Relaxed surfaces of SrMoN2 (P63/mmc)

Miller indices refer to the conventional cell with roughly a = 3.1 Å, c = 12.0 Å. A slab's termination, or an adsorbate's site, needn't be the most stable one. Unless it was free, the lattice is the bulk crystal's, which may come from another functional.

A (10-11) slab (16 Mo, 32 N and 16 Sr atoms), relaxed in r2SCAN:
64
Lattice="6.1637 0 0 1.5409 12.2817 0 0 0 25.8207" pbc="T T F"
Sr 4.619 2.112 7.25
Mo 3.085 8.805 8.265
Mo 6.161 8.81 8.265
Sr 3.065 5.475 8.372
Sr 6.181 5.467 8.353
N 1.539 7.469 8.626
N 4.625 7.459 8.653
N 3.094 1.262 8.832
N 6.152 1.268 8.831
N 1.538 9.915 9.062
N 4.626 9.914 9.064
N 4.622 3.736 9.323
N 1.54 3.813 9.477
Sr 3.082 11.826 9.773
Sr 6.164 11.789 9.923
Mo 3.052 2.511 10.122
Mo 6.193 2.509 10.124
Mo 1.541 8.492 10.635
Mo 4.622 8.493 10.635
N 3.081 7.185 11.192
N 6.165 7.192 11.199
Sr 1.536 5.28 11.516
Sr 4.627 5.264 11.452
N 3.071 0.951 11.561
N 6.173 0.958 11.564
N 3.081 9.567 11.657
N 6.165 9.571 11.668
N 3.086 3.368 12.144
N 6.159 3.38 12.167
Mo 1.54 1.967 12.675
Mo 4.623 1.962 12.666
Sr 1.556 11.122 12.91
Sr 4.608 11.121 12.911
Mo 3.082 7.995 13.146
Mo 6.163 8 13.155
N 1.537 6.593 13.677
N 4.627 6.582 13.654
N 1.542 0.395 14.163
N 4.622 0.391 14.153
Sr 3.087 4.681 14.304
N 1.551 9.011 14.26
N 4.613 9.004 14.257
Sr 6.159 4.697 14.368
N 1.542 2.776 14.628
N 4.622 2.77 14.622
Mo 3.081 1.47 15.186
Mo 6.164 1.469 15.185
Mo 1.571 7.45 15.699
Mo 4.594 7.452 15.697
Sr 6.163 10.455 15.898
Sr 3.082 10.417 16.048
N 3.083 6.148 16.343
N 6.164 6.226 16.497
N 3.085 0.047 16.758
N 6.16 0.048 16.756
N 1.529 8.7 16.988
N 4.634 8.694 16.989
N 3.084 2.493 17.194
N 6.161 2.503 17.168
Sr 1.557 4.487 17.448
Sr 4.605 4.494 17.468
Mo 1.538 1.157 17.556
Mo 4.625 1.151 17.555
Sr 6.168 7.85 18.571

A (10-11) slab (8 Mo, 16 N and 8 Sr atoms), relaxed in r2SCAN with the first 15 atoms held:
32
Lattice="3.0818 0 0 1.5409 12.2817 0 0 0 26.8554" pbc="T T F"
Mo 3.082 1.379 11.34
Sr 3.082 10.542 11.557
Mo 1.541 7.423 11.774
N 3.082 6.027 12.375
N 1.541 12.071 12.809
Sr 1.541 4.111 12.86
N 3.082 8.433 12.91
N 3.082 2.195 13.345
Mo 1.541 0.799 13.945
Sr 1.541 9.962 14.162
Mo 3.082 6.843 14.379
N 1.541 5.447 14.98
N 3.082 11.491 15.414
Sr 3.082 3.531 15.465
N 1.541 7.853 15.516
N 3.082 9.224 7.943
Sr 1.541 11.155 8.656
Mo 3.082 8.137 9.319
N 1.541 6.694 9.636
Sr 3.082 4.705 9.918
N 1.541 0.293 10.229
N 1.541 9.088 10.371
N 1.541 2.802 10.82
N 1.541 1.63 15.916
Mo 3.082 0.279 16.453
Mo 1.541 6.14 16.804
Sr 3.082 9.272 17.124
N 3.082 5.024 17.564
N 1.541 11.05 17.983
N 3.082 1.222 18.446
Sr 1.541 3.185 18.517
Mo 3.082 12.158 18.827

A (11-21) slab (28 Mo, 56 N and 28 Sr atoms), relaxed in r2SCAN:
112
Lattice="10.6758 0 0 2.6689 12.0868 0 0 0 26.0984" pbc="T T F"
Sr 10.84 0.891 7.018
Sr 10.566 4.865 7.348
N 2.526 0.626 7.367
N 6.619 8.35 7.502
Sr 4.833 10.116 7.567
Sr 5.532 6.181 7.963
N 12.963 10.428 7.98
N 1.699 3.492 8.088
N 7.111 1.518 8.305
Mo 3.046 2.082 8.261
Mo 8.404 2.733 8.319
N 7.195 4.176 8.348
Sr 10.668 11.307 8.388
N 3.658 7.889 8.849
Mo 7.27 8.798 9.108
Mo 2.073 8.927 9.121
N 8.98 9.68 9.087
N 9.842 1.554 9.321
Sr 2.598 5.605 9.5
N 4.364 1.604 9.572
Mo 6.089 2.827 9.746
N 9.876 4.031 9.651
N 4.513 4.074 9.74
Mo 0.865 2.752 9.772
Sr 8.16 5.777 9.836
N 11.542 7.52 10.16
N 6.291 7.392 10.273
N 6.051 9.891 10.326
Sr 2.806 11.707 10.407
Sr 7.966 11.718 10.362
Mo 4.427 8.574 10.595
Mo 9.824 8.72 10.58
N 11.65 9.973 10.564
N 7.026 1.389 11.002
N 1.728 1.391 11.052
Mo 8.848 2.578 11.128
Mo 3.492 2.618 11.169
N 1.756 3.848 11.262
N 7.094 3.824 11.276
Sr 10.717 5.602 11.422
Sr 5.326 5.556 11.477
N 3.556 7.237 11.801
N 8.944 7.288 11.803
Mo 7.169 8.486 11.993
Mo 12.495 8.507 11.984
N 3.585 9.718 12.096
N 8.906 9.764 12.109
Sr 5.364 11.504 12.161
Sr 10.678 11.539 12.209
N 9.769 1.161 12.435
N 4.431 1.161 12.477
Mo 0.823 2.4 12.643
Mo 6.168 2.403 12.631
N 4.398 3.611 12.803
N 9.752 3.605 12.781
Sr 2.655 5.353 13.037
Sr 8.021 5.359 13.061
N 6.278 7.101 13.295
N 11.599 7.106 13.318
Mo 4.508 8.309 13.467
Mo 9.853 8.311 13.456
N 6.245 9.551 13.621
N 11.583 9.55 13.663
Sr 2.666 11.259 13.889
Sr 7.981 11.295 13.937
N 1.77 0.947 13.989
N 7.091 0.994 14.002
Mo 3.507 2.226 14.105
Mo 8.856 2.205 14.115
N 1.732 3.423 14.295
N 7.119 3.474 14.297
Sr 5.35 5.156 14.621
Sr 10.634 5.109 14.677
N 3.582 6.888 14.822
N 8.92 6.864 14.836
Mo 7.184 8.094 14.93
Mo 1.828 8.134 14.97
N 8.948 9.32 15.047
N 3.65 9.322 15.096
N 9.702 0.739 15.535
Mo 0.852 1.992 15.518
Mo 6.249 2.138 15.504
Sr 5.379 11.08 15.736
Sr 10.538 11.092 15.692
N 4.625 0.82 15.772
N 4.385 3.32 15.825
N 9.81 3.192 15.938
Sr 2.516 4.935 16.263
Mo 9.811 7.959 16.326
N 6.163 6.638 16.359
N 11.476 6.68 16.448
Mo 4.586 7.885 16.352
N 6.312 9.108 16.526
Sr 8.078 5.106 16.598
N 11.51 9.158 16.777
N 1.696 1.031 17.012
Mo 8.603 1.785 16.978
Mo 3.406 1.914 16.991
N 7.017 2.823 17.25
Sr 2.677 11.491 17.71
N 3.481 6.535 17.75
Mo 2.272 7.979 17.78
Mo 7.629 8.629 17.837
N 3.565 9.194 17.793
N 8.977 7.219 18.01
N 8.389 0.283 18.119
Sr 5.144 4.53 18.135
Sr 5.842 0.595 18.531
N 4.056 2.362 18.596
N 8.149 10.086 18.731
Sr 10.786 5.847 18.751
Sr 10.512 9.821 19.081

A (11-22) slab (14 Mo, 28 N and 14 Sr atoms), relaxed in r2SCAN:
56
Lattice="5.3379 0 0 0 12.3779 0 0 0 25.8468" pbc="T T F"
Sr 0.59 1.776 6.767
N 3.155 1.39 7.05
Sr 5.011 5.197 8.176
Sr 2.858 11.49 8.341
N 1.472 3.398 8.517
Mo 3.218 2.421 8.58
N 0.823 7.341 8.575
Mo 4.899 8.629 8.752
N 0.825 10.04 8.837
N 4.249 1.146 9.725
N 3.612 7.396 9.749
Mo 0.704 2.395 10.096
N 4.276 3.65 10.126
Sr 2.378 5.35 10.139
Mo 1.895 8.564 10.093
N 3.537 9.808 10.22
Sr 5.322 11.555 10.572
N 1.624 0.915 11.184
N 0.973 7.099 11.238
Mo 3.39 2.099 11.456
Mo 4.498 8.282 11.511
N 1.62 3.322 11.702
N 0.918 9.48 11.781
Sr 5.19 5.05 11.988
Sr 2.609 11.234 12.176
N 4.322 0.556 12.641
N 3.58 6.752 12.621
Mo 0.71 1.752 12.923
Mo 1.834 7.941 12.923
N 4.322 2.948 13.206
N 3.58 9.129 13.226
Sr 2.609 4.648 13.671
Sr 5.19 10.831 13.858
N 1.62 0.182 14.145
N 0.918 6.402 14.066
Mo 4.498 7.599 14.335
Mo 3.39 1.405 14.391
N 0.973 8.783 14.608
N 1.624 2.588 14.662
Sr 5.322 4.326 15.275
N 3.537 6.073 15.627
Sr 2.378 10.532 15.707
N 4.276 12.231 15.721
Mo 0.704 1.108 15.751
Mo 1.895 7.318 15.754
N 4.249 2.357 16.121
N 3.612 8.486 16.098
N 0.825 5.841 17.01
Mo 4.899 7.252 17.095
N 1.472 0.106 17.33
Mo 3.218 1.082 17.267
N 0.823 8.54 17.272
Sr 2.858 4.392 17.506
Sr 5.011 10.685 17.671
N 3.155 2.113 18.797
Sr 0.59 1.728 19.08

A (10-12) slab (10 Mo, 20 N and 10 Sr atoms), relaxed in r2SCAN:
40
Lattice="3.0818 0 0 0 13.1228 0 0 0 28.2138" pbc="T T F"
N 0 8.182 7.842
Sr 1.541 9.912 8.742
Sr 0 3.578 8.86
N 1.541 5.402 9.036
Mo 0 6.901 9.041
N 1.541 1.097 9.338
Mo 0 13.098 9.859
N 1.541 7.628 10.266
N 0 11.147 10.701
Mo 1.541 5.677 11.319
N 0 4.212 11.466
Sr 1.541 2.317 11.591
Sr 0 8.905 11.638
N 0 0.237 11.834
Mo 1.541 11.852 12.128
N 0 6.425 12.6
N 1.541 10.053 13.239
Mo 0 4.578 13.667
N 1.541 3.108 13.966
Sr 0 1.133 14.107
Sr 1.541 7.695 14.107
N 1.541 12.281 14.248
Mo 0 10.811 14.546
N 1.541 5.336 14.974
N 0 8.964 15.614
Mo 1.541 3.538 16.085
N 0 2.03 16.379
Sr 0 6.484 16.576
Sr 1.541 13.072 16.622
N 0 11.178 16.748
Mo 1.541 9.712 16.895
N 0 4.242 17.512
N 1.541 7.762 17.948
Mo 0 2.292 18.355
N 1.541 1.17 18.876
Mo 0 8.488 19.172
N 1.541 9.988 19.178
Sr 0 11.811 19.354
Sr 1.541 5.477 19.471
N 0 7.208 20.372
